Relaxed structures from a DFT study of these cases:
- an O vacancy with added Se near the interface of amorphous Al2O3 on amorphous InGaZnO4
- an O vacancy near the interface of amorphous Al2O3 on amorphous InGaZnO4

They can include metastable forms and reference structures, such as a clean host or a free molecule. Learned potentials proposed many of the starting structures, and made any amorphous part.

A periodic cell (Al52Ga20In20O157SeZn20), relaxed in r2SCAN:
270
Lattice="11 0 0 0 11 0 0 0 25.6374" pbc="T T T"
O 0.282 9.905 0.233
Ga 8.271 3.733 0.311
O 7.581 9.472 0.267
In 2.567 3.952 0.495
Zn 6.884 0.238 0.638
O 5.696 7.162 0.634
Zn 3.592 0.539 0.708
O 8.956 5.325 1.05
Ga 5.69 5.287 1.09
In 3.581 7.512 1.101
O 1.393 7.706 1.146
In 9.424 9.09 1.106
O 5.883 3.241 1.181
In 10.947 6.128 1.181
O 3.835 5.384 1.335
O 3.098 2.224 1.623
O 9.065 2.655 1.598
O 3.377 9.769 1.567
O 0.42 0.954 1.73
Zn 10.973 2.874 1.652
Zn 1.504 9.659 1.807
O 5.697 0.324 2.21
O 0.909 4.456 2.208
Ga 5.833 2.105 2.572
O 9.705 7.51 2.554
O 8.856 10.512 2.615
O 6.417 5.574 2.869
Zn 8.462 5.789 2.908
Ga 10.431 0.305 3.122
O 4.383 7.72 3.102
Ga 2.911 2.046 3.42
In 4.418 9.916 3.415
Zn 8.867 2.852 3.516
O 0.48 9.722 3.483
O 1.15 6.705 3.734
O 7.176 2.005 3.833
O 4.647 2.707 3.89
Zn 5.026 4.72 4.015
Ga 1.364 4.845 3.99
Ga 10.836 7.969 3.957
O 3.026 0.366 4.087
O 9.311 4.565 4.22
Zn 2.96 7.135 4.312
In 6.132 7.376 4.266
O 10.097 1.515 4.425
O 1.7 2.98 4.378
O 6.186 9.459 4.413
In 7.616 10.97 4.385
O 3.236 5.196 4.607
Zn 1.726 10.219 4.939
O 8.01 6.975 5.004
O 3.097 8.873 5.13
Ga 5.756 2.409 5.51
O 6.222 4.21 5.522
Zn 0.118 2.742 5.635
O 10.794 8.152 5.762
O 8.911 10.196 5.833
O 0.815 4.817 5.874
In 8.263 5.037 5.92
O 6.689 0.959 6.082
O 5.197 6.822 6.121
In 2.779 4.01 6.376
O 4.157 2.31 6.576
In 8.755 8.258 6.627
Zn 0.352 6.481 6.651
O 1.057 10.742 6.685
In 4.081 8.346 6.895
Zn 2.784 0.9 7.07
O 9.709 2.497 7.094
In 9.958 0.374 7.185
O 1.492 2.482 7.158
O 9.474 6.32 7.306
Zn 5.666 5.411 7.431
O 4.294 10.429 7.358
O 1.934 7.547 7.485
Ga 0.991 9.133 7.613
O 7.429 4.54 7.787
O 7.03 8.798 7.806
In 6.459 10.853 7.798
O 4.028 4.504 8.017
O 10.258 9.11 8.294
Ga 4.394 2.718 8.525
O 8.369 0.42 8.598
In 8.056 2.662 8.565
O 6.054 1.921 8.698
In 0.206 3.076 8.736
Zn 8.647 5.598 8.948
O 4.261 8.311 9.025
O 3.32 1.183 9.13
O 2.019 9.7 9.201
Ga 3.918 10.223 9.229
O 10.89 1.021 9.262
O 9.495 3.958 9.526
O 5.947 6.08 9.463
Zn 2.396 7.635 9.477
In 6.316 8.139 9.667
O 1.81 3.883 9.791
Zn 1.566 0.421 9.916
Ga 10.095 8.188 9.886
O 8.471 7.264 10.021
O 5.678 10.371 9.981
O 0.522 7.084 10.114
O 4.49 3.371 10.446
Ga 4.705 5.215 10.455
In 9.349 0.41 10.561
Zn 6.027 1.427 10.617
O 7.937 1.954 10.701
O 3.191 6.36 10.759
Ga 2.787 2.86 11.055
In 1.179 5.41 11.143
O 9.802 9.479 11.211
O 2.034 1.269 11.552
O 10.952 3.668 11.759
Zn 8.135 6.622 11.791
O 3.416 9.273 11.818
O 7.635 4.826 11.927
O 5.907 8.219 12.018
In 8.953 3.135 12.077
Ga 4.152 7.413 12.075
O 5.103 1.118 12.239
Zn 5.112 10.209 12.224
O 5.089 5.684 12.337
O 10.124 1.01 12.527
O 2.461 3.959 12.523
Ga 0.914 1.124 12.986
Ga 9.876 9.059 13.02
Al 6.476 4.928 13.219
O 8.376 7.87 13.199
Al 0.692 3.937 13.335
O 0.803 5.686 13.252
O 0.565 8.321 13.282
Ga 2.321 9.144 13.327
O 7.741 1.79 13.508
O 3.144 7.362 13.568
Ga 5.941 1.863 13.675
Zn 3.778 4.568 13.721
O 5.499 3.625 13.809
Ga 6.658 8.343 13.851
O 1.494 10.717 13.95
O 6.226 10.111 14.062
O 1.021 2.473 14.226
Se 9.471 4.187 14.41
Al 0.679 6.938 14.418
O 9.518 9.989 14.537
O 7.04 5.772 14.71
In 9.177 1.065 14.796
O 3.051 9.235 15.152
O 10.191 7.21 15.33
O 5.568 7.669 15.296
O 5.291 1.397 15.391
O 4.007 5.684 15.385
Al 3.539 7.512 15.374
Al 8.647 6.309 15.597
O 1.843 6.707 15.699
Al 1.877 10.409 15.723
Al 6.136 10.864 15.672
O 3.006 3.414 15.764
Al 5.674 5.781 15.933
Al 9.794 8.883 15.914
Al 1.274 2.496 16.049
O 7.779 0.224 16.249
Al 2.359 5.053 16.207
O 8.139 8.104 16.152
O 2.154 1.006 16.324
O 10.456 1.885 16.328
Al 4.544 2.727 16.385
O 0.376 9.615 16.406
O 0.679 4.213 16.478
O 5.705 4.088 16.685
Al 9.767 3.543 16.762
O 5.494 9.727 16.838
Al 6.536 8.212 16.935
O 8.753 5.139 16.997
O 8.024 2.747 17.242
O 3.831 7.655 17.306
O 6.493 6.402 17.408
Al 7.232 4.276 17.572
O 2.645 10.149 17.695
Al 7.859 1.098 17.793
Al 4.122 9.296 17.848
O 4.227 1.944 17.925
O 2.555 5.213 17.944
Al 0.883 9.543 18.131
Al 2.564 1.037 18.172
O 1.445 2.505 18.164
Al 2.694 6.877 18.423
Al 1.075 4.295 18.529
O 10.175 3.453 18.565
O 1.31 7.91 18.597
O 6.434 0.513 18.652
O 6.821 8.515 18.697
O 10.133 9.044 18.654
O 9.293 0.786 18.778
Al 10.842 1.776 18.83
O 0.01 5.703 18.844
O 0.799 0.162 18.908
Al 7.17 6.768 19.127
O 7.44 4.693 19.293
Al 9.389 5 19.323
Al 10.631 7.385 19.311
O 8.887 6.772 19.412
Al 5.069 1.485 19.471
O 4.541 9.3 19.622
Al 9.448 10.279 19.706
Al 6.362 9.947 19.793
O 3.311 0.834 19.885
O 3.425 6.751 20.013
O 1.791 4.261 20.334
O 5.919 6.361 20.327
O 5.958 2.774 20.441
O 7.954 10.203 20.545
O 0.396 1.876 20.568
Al 0.943 0.147 20.79
Al 6.118 4.596 20.774
Al 4.833 7.734 20.781
O 5.531 0.322 20.887
O 2.032 9.711 20.859
O 9.763 4.652 21.014
O 0.099 7.4 21.027
Al 3.731 10.414 20.966
Al 2.908 5.445 21.068
O 10.4 10.348 21.147
Al 1.293 3.014 21.492
O 6.201 8.744 21.455
O 4.343 4.539 21.61
Al 6.57 1.631 21.811
Al 1.647 8.135 21.799
Al 0.065 5.739 21.88
O 3.616 8.288 22.027
O 1.843 6.271 22.209
Al 7.572 9.595 22.157
O 8.235 2.316 22.252
O 7.159 4.846 22.286
Al 8.82 4.156 22.426
O 2.681 2.427 22.493
O 1.001 0.394 22.597
O 0.488 3.994 22.681
O 3.848 10.913 22.767
Al 4.124 3.355 22.912
Al 10.582 10.204 22.928
O 6.967 0.086 23.016
O 9.031 9.053 23.026
O 5.599 2.403 23.111
O 9.783 5.914 23.145
Al 2.467 0.84 23.338
O 0.733 8.801 23.295
O 5.008 6.434 23.542
Al 4.14 7.907 23.649
Al 6.557 5.755 23.698
Al 5.329 10.816 23.738
Al 9.271 7.441 23.802
Al 8.684 1.693 23.872
O 9.977 0.512 24.208
O 9.299 3.514 24.193
O 7.564 7.15 24.203
O 5.368 9.115 24.265
Al 0.077 3.94 24.355
O 4.051 3.49 24.677
O 2.826 8.032 24.778
O 2.164 0.547 25.004
Al 5.709 2.663 25.006
Al 1.04 8.366 25.032
O 6.673 4.588 25.066
O 5.176 0.831 25.186
O 7.484 1.941 25.174
O 0.987 5.149 25.235
Al 6.57 8.22 25.22
O 10.25 7.659 25.269
O 0.566 2.575 25.35
Al 0.448 0.742 25.51

A periodic cell (Al52Ga20In20O157SeZn20, charge +1, net moment 1 μB), relaxed in r2SCAN:
270
Lattice="11 0 0 0 11 0 0 0 25.6374" pbc="T T T"
O 0.276 9.91 0.244
Ga 8.269 3.735 0.317
O 7.581 9.476 0.27
In 2.571 3.963 0.497
Zn 6.889 0.243 0.64
O 5.694 7.17 0.637
Zn 3.577 0.546 0.7
Ga 5.694 5.296 1.089
O 8.959 5.327 1.053
In 3.581 7.518 1.104
In 9.421 9.092 1.114
O 5.894 3.248 1.182
In 10.946 6.135 1.178
O 1.393 7.712 1.153
O 3.84 5.389 1.348
O 3.103 2.23 1.62
O 9.066 2.658 1.606
O 3.377 9.785 1.575
O 0.422 0.963 1.741
Zn 10.975 2.884 1.652
Zn 1.501 9.662 1.814
O 5.743 0.324 2.244
O 0.911 4.468 2.211
Ga 5.844 2.115 2.574
O 9.706 7.517 2.569
O 8.857 10.522 2.621
O 6.423 5.587 2.873
Zn 8.469 5.791 2.908
Ga 10.431 0.315 3.131
O 4.382 7.733 3.109
Ga 2.919 2.057 3.416
In 4.423 9.926 3.416
Zn 8.877 2.858 3.521
O 0.48 9.73 3.496
O 1.147 6.716 3.76
O 7.177 2.035 3.851
O 4.654 2.724 3.886
Zn 5.022 4.734 4.004
Ga 1.371 4.856 3.988
Ga 10.836 7.982 3.973
O 3.046 0.386 4.104
O 9.319 4.572 4.226
Zn 2.96 7.151 4.317
In 6.136 7.382 4.271
O 1.711 2.992 4.377
O 6.172 9.462 4.446
In 7.598 10.973 4.365
O 10.101 1.513 4.454
O 3.239 5.21 4.617
Zn 1.732 10.248 4.934
O 8.012 6.982 5.025
O 3.086 8.887 5.144
Ga 5.772 2.426 5.493
O 6.215 4.235 5.532
Zn 0.13 2.764 5.627
O 10.803 8.164 5.79
O 8.897 10.191 5.821
O 0.816 4.811 5.88
In 8.27 5.039 5.923
O 6.692 0.97 6.076
O 5.199 6.844 6.129
In 2.784 4.023 6.379
O 4.167 2.325 6.575
In 8.751 8.261 6.639
Zn 0.347 6.471 6.654
O 1.042 10.75 6.683
In 4.074 8.361 6.897
In 9.951 0.397 7.134
Zn 2.781 0.914 7.066
O 9.719 2.527 7.111
O 1.5 2.48 7.156
O 9.476 6.313 7.327
Zn 5.679 5.414 7.402
O 4.269 10.461 7.38
O 1.928 7.54 7.493
Ga 0.962 9.117 7.566
O 7.438 4.521 7.794
O 7.024 8.812 7.812
In 6.45 10.857 7.778
O 4.043 4.523 8.026
O 10.253 9.1 8.309
Ga 4.423 2.73 8.494
O 8.373 0.416 8.569
In 8.054 2.643 8.562
O 6.061 1.904 8.686
In 0.202 3.068 8.732
Zn 8.637 5.58 8.958
O 4.26 8.319 9.027
O 3.317 1.24 9.195
O 2.018 9.701 9.184
Ga 3.906 10.232 9.241
O 10.873 1.025 9.268
O 5.973 6.089 9.458
Zn 2.393 7.647 9.469
O 9.475 3.926 9.599
In 6.312 8.15 9.66
O 1.822 3.87 9.766
Zn 1.534 0.393 9.911
Ga 10.104 8.169 9.889
O 8.476 7.257 10.022
O 5.658 10.382 9.998
O 0.534 7.075 10.15
O 4.539 3.371 10.423
Ga 4.707 5.215 10.406
In 9.327 0.361 10.529
Zn 6.01 1.435 10.606
O 7.928 1.907 10.716
O 3.198 6.357 10.751
Ga 2.834 2.776 10.949
In 1.215 5.4 11.125
O 9.822 9.457 11.228
O 2.007 1.247 11.552
O 0.028 3.668 11.753
Zn 8.101 6.625 11.776
O 3.411 9.257 11.833
In 9.029 3.157 11.952
O 7.678 4.808 11.965
O 5.916 8.239 12.013
Ga 4.172 7.419 12.061
Zn 5.103 10.222 12.219
O 5.151 1.129 12.264
O 5.129 5.7 12.304
O 2.565 3.921 12.445
O 10.079 1.026 12.512
Ga 0.874 1.046 12.966
Ga 9.88 8.995 13.027
Al 0.936 3.825 13.236
Al 6.479 4.915 13.215
O 8.366 7.837 13.214
O 0.554 8.212 13.271
Ga 2.298 9.081 13.322
O 0.829 5.543 13.404
O 7.788 2.043 13.612
O 3.152 7.298 13.554
Ga 5.962 1.91 13.69
Zn 3.799 4.684 13.663
O 5.463 3.653 13.815
Ga 6.659 8.365 13.843
O 1.437 10.644 13.934
O 6.255 10.136 14.055
O 0.982 2.414 14.204
Se 9.467 4.263 14.38
Al 0.66 6.886 14.474
O 9.521 9.962 14.522
O 7.063 5.709 14.732
In 9.177 1.032 14.772
O 3.048 9.211 15.119
O 5.581 7.644 15.268
O 5.297 1.406 15.386
O 4.001 5.668 15.392
O 10.181 7.204 15.374
Al 3.542 7.495 15.374
Al 8.621 6.34 15.65
O 1.85 6.718 15.728
Al 1.875 10.383 15.717
Al 6.129 10.868 15.674
O 2.967 3.4 15.757
Al 5.67 5.749 15.935
Al 9.787 8.889 15.935
Al 1.251 2.483 16.041
O 7.782 0.219 16.234
Al 2.327 5.037 16.193
O 8.126 8.117 16.159
O 2.13 0.989 16.301
O 10.425 1.893 16.284
Al 4.517 2.725 16.375
O 0.62 4.213 16.376
O 0.371 9.61 16.403
O 5.689 4.073 16.701
Al 9.762 3.543 16.769
O 5.477 9.716 16.816
Al 6.516 8.205 16.93
O 8.747 5.128 17
O 8.025 2.744 17.225
O 3.841 7.642 17.3
O 6.498 6.394 17.395
Al 7.222 4.262 17.582
O 2.64 10.135 17.667
Al 7.857 1.094 17.782
Al 4.118 9.287 17.849
O 4.205 1.931 17.91
O 2.516 5.195 17.93
O 1.422 2.515 18.12
Al 0.882 9.538 18.128
Al 2.548 1.029 18.158
Al 2.685 6.864 18.409
O 6.425 0.511 18.632
O 10.175 3.451 18.563
Al 1.073 4.288 18.585
O 1.306 7.903 18.588
O 10.129 9.044 18.643
O 6.802 8.51 18.688
O 9.292 0.781 18.764
Al 10.835 1.772 18.835
O 0.004 5.696 18.848
O 0.807 0.168 18.89
Al 7.161 6.768 19.127
O 7.439 4.688 19.294
Al 9.377 5.001 19.329
Al 10.628 7.383 19.309
O 8.881 6.774 19.398
Al 5.057 1.482 19.461
O 4.529 9.297 19.616
Al 9.44 10.274 19.701
Al 6.351 9.943 19.792
O 3.296 0.831 19.874
O 3.418 6.736 19.999
O 1.797 4.247 20.34
O 5.91 6.355 20.321
O 5.948 2.771 20.434
O 7.946 10.202 20.537
O 0.404 1.88 20.556
Al 0.947 0.147 20.782
Al 6.107 4.593 20.781
Al 4.823 7.728 20.776
O 2.028 9.708 20.85
O 5.52 0.32 20.872
O 9.757 4.655 21.016
O 0.091 7.403 21.024
Al 3.727 10.416 20.963
Al 2.906 5.445 21.075
O 10.4 10.353 21.134
O 6.194 8.742 21.441
Al 1.289 3.005 21.508
O 4.339 4.538 21.615
Al 6.564 1.629 21.81
Al 1.64 8.137 21.799
Al 0.055 5.744 21.887
O 3.608 8.279 22.023
O 1.833 6.27 22.205
Al 7.563 9.594 22.152
O 8.229 2.318 22.252
O 7.152 4.847 22.286
Al 8.812 4.158 22.43
O 2.68 2.427 22.502
O 0.998 0.402 22.584
O 0.48 3.995 22.683
O 3.845 10.912 22.765
Al 4.122 3.357 22.919
Al 10.577 10.21 22.921
O 6.954 0.085 23.006
O 9.028 9.058 23.018
O 5.594 2.399 23.112
O 9.776 5.919 23.147
Al 2.463 0.836 23.336
O 0.73 8.809 23.294
O 5.003 6.435 23.543
Al 4.136 7.909 23.649
Al 6.554 5.761 23.7
Al 5.324 10.82 23.742
Al 9.266 7.449 23.803
Al 8.686 1.7 23.872
O 9.978 0.515 24.204
O 9.296 3.517 24.195
O 7.559 7.157 24.202
O 5.365 9.117 24.262
Al 0.074 3.942 24.36
O 4.054 3.494 24.683
O 2.823 8.04 24.781
O 2.152 0.544 25.001
Al 5.71 2.665 25.009
Al 1.037 8.376 25.034
O 6.674 4.594 25.069
O 5.175 0.831 25.197
O 7.485 1.942 25.175
O 0.988 5.151 25.236
Al 6.568 8.226 25.221
O 10.248 7.665 25.271
O 0.56 2.577 25.355
Al 0.44 0.746 25.515

A periodic cell (Al52Ga20In20O157SeZn20, charge +1, net moment 1 μB), relaxed in r2SCAN:
270
Lattice="11 0 0 0 11 0 0 0 25.6374" pbc="T T T"
O 0.283 9.918 0.244
Ga 8.296 3.71 0.31
O 7.57 9.466 0.265
In 2.568 3.943 0.495
O 5.685 7.17 0.636
Zn 6.937 0.235 0.734
Zn 3.556 0.554 0.697
O 8.959 5.307 1.044
Ga 5.696 5.291 1.063
In 10.939 6.137 1.14
In 3.578 7.499 1.119
In 9.418 9.102 1.07
O 5.861 3.235 1.181
O 1.401 7.717 1.153
O 3.843 5.367 1.349
O 9.086 2.656 1.639
O 3.098 2.202 1.678
Zn 10.993 2.904 1.667
O 3.321 9.885 1.698
O 0.402 0.972 1.759
Zn 1.453 9.652 1.832
O 0.916 4.508 2.177
O 5.818 0.307 2.411
O 9.637 7.514 2.519
O 8.763 10.605 2.494
Ga 5.786 2.141 2.586
O 6.405 5.591 2.849
Zn 8.435 5.789 2.887
Ga 10.335 0.334 3.097
O 4.322 7.735 3.108
Ga 2.857 2.061 3.47
Zn 8.866 2.896 3.537
O 0.353 9.727 3.456
In 4.265 9.934 3.557
O 1.096 6.744 3.744
O 7.144 2.152 3.849
O 4.603 2.736 3.906
Zn 4.979 4.75 3.942
Ga 10.725 7.954 3.944
Ga 1.334 4.899 3.972
O 9.357 4.603 4.229
In 7.388 10.969 4.191
O 1.579 3.033 4.291
Zn 2.918 7.139 4.324
In 6.068 7.383 4.286
O 2.926 0.479 4.426
O 10.065 1.471 4.516
O 6.01 9.453 4.545
O 3.205 5.199 4.587
O 7.94 6.984 5.03
Zn 1.501 10.123 4.982
O 2.972 8.901 5.115
Ga 5.81 2.518 5.479
O 6.199 4.34 5.507
Zn 0.146 2.899 5.619
O 8.752 10.127 5.565
O 10.683 8.165 5.734
O 0.849 4.91 5.925
In 8.303 5.07 5.934
O 6.673 1 6
O 5.024 6.891 6.09
In 2.797 4.133 6.428
In 9.769 0.545 6.633
Zn 2.861 0.959 6.564
O 4.217 2.444 6.571
In 8.699 8.298 6.624
Zn 0.321 6.579 6.701
O 0.808 10.779 6.657
In 3.938 8.415 6.918
O 9.764 2.644 7.045
O 1.583 2.473 7.061
Zn 5.674 5.462 7.304
O 4.157 10.556 7.3
O 9.433 6.34 7.352
O 1.811 7.732 7.532
In 6.417 10.917 7.718
O 7.444 4.482 7.771
O 6.985 8.887 7.764
Ga 0.819 9.313 7.778
O 4.046 4.585 8.067
O 8.443 0.468 8.334
O 10.103 9.024 8.401
In 8.094 2.629 8.513
Ga 4.412 2.744 8.498
O 6.079 1.933 8.623
In 0.296 3.018 8.677
Zn 8.559 5.581 8.966
O 4.182 8.465 9.037
O 5.912 6.212 9.192
Ga 3.856 10.396 9.172
O 1.946 9.822 9.252
O 10.897 1.111 9.401
O 3.359 1.318 9.364
Zn 2.287 7.767 9.516
O 9.533 3.921 9.575
In 6.273 8.237 9.607
O 1.886 3.821 9.76
Ga 9.938 8.009 9.942
O 5.648 10.49 9.895
Zn 1.535 0.489 10.069
O 8.296 7.149 10.129
Ga 4.666 5.295 10.168
O 0.457 7.03 10.165
In 9.313 0.218 10.342
O 4.623 3.439 10.368
Zn 6.022 1.499 10.577
O 7.968 1.809 10.645
O 3.131 6.394 10.651
Ga 2.963 2.742 10.985
In 1.241 5.367 11.097
O 9.75 9.383 11.216
In 9.249 3.15 11.637
O 2.01 1.303 11.709
O 0.221 3.592 11.798
Zn 7.391 6.414 11.798
O 3.284 9.249 11.835
O 5.343 5.941 11.89
Ga 4.177 7.5 11.906
O 5.852 8.488 11.909
O 4.913 1.216 12.136
Zn 4.973 10.304 12.148
O 7.873 4.608 12.174
O 9.996 1 12.468
O 2.776 3.953 12.464
Ga 0.779 1.045 13.038
Ga 9.757 8.811 12.981
O 8.21 7.735 13.122
Al 1.189 3.804 13.255
O 0.509 8.143 13.31
Ga 2.208 9.043 13.324
Zn 4.068 5.13 13.377
O 0.853 5.488 13.383
O 3.335 7.154 13.495
Ga 5.509 2.018 13.634
O 7.368 2.23 13.625
Al 7.192 4.098 13.701
Ga 6.617 8.449 13.739
O 5.446 3.85 13.839
O 6.213 10.221 13.995
O 1.403 10.632 13.966
O 0.995 2.433 14.302
O 9.465 9.889 14.443
In 8.91 0.958 14.485
Se 9.646 3.475 14.483
Al 0.626 6.778 14.487
O 7.355 5.445 14.913
O 3.043 9.133 15.045
O 5.74 7.578 15.195
O 5.14 1.408 15.35
O 10.126 7.09 15.352
Al 3.588 7.435 15.355
O 4.084 5.665 15.458
Al 6.061 10.912 15.626
O 1.889 6.678 15.676
Al 1.923 10.355 15.726
O 2.998 3.381 15.832
Al 5.785 5.645 15.862
Al 8.583 6.37 15.948
Al 9.842 8.858 15.866
O 7.724 0.291 16.137
Al 1.351 2.47 16.206
Al 2.413 5.025 16.216
O 2.235 0.953 16.318
O 8.222 8.17 16.287
Al 4.519 2.727 16.444
O 0.409 9.543 16.382
O 0.695 4.213 16.491
O 10.663 1.829 16.725
O 5.765 4.012 16.732
O 5.496 9.699 16.757
Al 9.888 3.466 16.913
Al 6.548 8.201 16.897
O 8.896 5.037 17.092
O 8.114 2.694 17.3
O 6.678 6.358 17.304
O 3.922 7.624 17.296
Al 7.302 4.196 17.612
O 2.697 10.071 17.633
Al 7.914 1.028 17.767
O 4.301 1.871 17.944
Al 4.186 9.262 17.865
O 2.601 5.199 17.956
Al 0.928 9.498 18.119
Al 2.627 0.982 18.194
O 1.615 2.521 18.199
Al 2.77 6.854 18.434
O 6.484 0.435 18.637
Al 1.148 4.273 18.607
O 1.383 7.882 18.606
Al 10.905 1.706 18.671
O 10.279 3.443 18.687
O 6.771 8.459 18.675
O 10.21 9.015 18.684
O 9.323 0.7 18.766
O 0.897 0.127 18.868
O 0.082 5.695 18.893
Al 7.207 6.734 19.119
O 7.471 4.678 19.31
Al 9.454 4.989 19.335
Al 10.693 7.369 19.331
O 8.929 6.762 19.368
Al 5.126 1.425 19.487
O 4.568 9.271 19.639
Al 9.48 10.232 19.718
Al 6.395 9.9 19.806
O 3.381 0.764 19.893
O 3.468 6.724 20.041
O 5.951 6.331 20.314
O 1.837 4.251 20.377
O 0.453 1.841 20.5
O 5.989 2.741 20.455
O 7.989 10.115 20.548
Al 0.967 0.137 20.769
Al 6.148 4.57 20.782
Al 4.87 7.702 20.798
O 5.601 0.283 20.904
O 2.046 9.695 20.873
O 9.765 4.685 21.044
Al 3.755 10.356 21.003
Al 2.945 5.429 21.111
O 0.117 7.391 21.057
O 10.43 10.335 21.151
Al 1.299 2.969 21.48
O 6.23 8.703 21.478
O 4.386 4.519 21.643
Al 6.6 1.608 21.822
Al 1.662 8.128 21.81
Al 0.092 5.724 21.902
O 3.646 8.308 22.03
O 1.873 6.269 22.237
Al 7.596 9.57 22.177
O 8.251 2.304 22.265
O 7.175 4.826 22.303
Al 8.837 4.134 22.439
O 2.7 2.408 22.49
O 1.013 0.4 22.589
O 0.495 3.956 22.674
O 3.884 10.914 22.796
Al 4.144 3.316 22.92
Al 10.61 10.204 22.926
O 7.02 0.077 23.048
O 9.062 9.042 23.044
O 5.607 2.337 23.142
O 9.833 5.892 23.196
Al 2.48 0.828 23.332
O 0.767 8.81 23.309
O 5.025 6.452 23.549
Al 6.566 5.749 23.7
Al 4.161 7.931 23.658
Al 9.291 7.426 23.807
Al 5.369 10.839 23.775
Al 8.679 1.661 23.881
O 9.996 0.511 24.222
O 9.31 3.493 24.21
O 7.582 7.137 24.213
Al 0.088 3.946 24.349
O 5.391 9.127 24.267
O 4.057 3.453 24.69
O 2.861 8.078 24.812
O 2.156 0.551 25.002
Al 5.719 2.642 25.032
Al 1.062 8.387 25.038
O 6.673 4.581 25.075
O 7.503 1.938 25.209
O 1.011 5.158 25.214
Al 6.574 8.211 25.215
O 5.212 0.803 25.276
O 10.27 7.668 25.273
O 0.587 2.593 25.375
Al 0.443 0.758 25.519
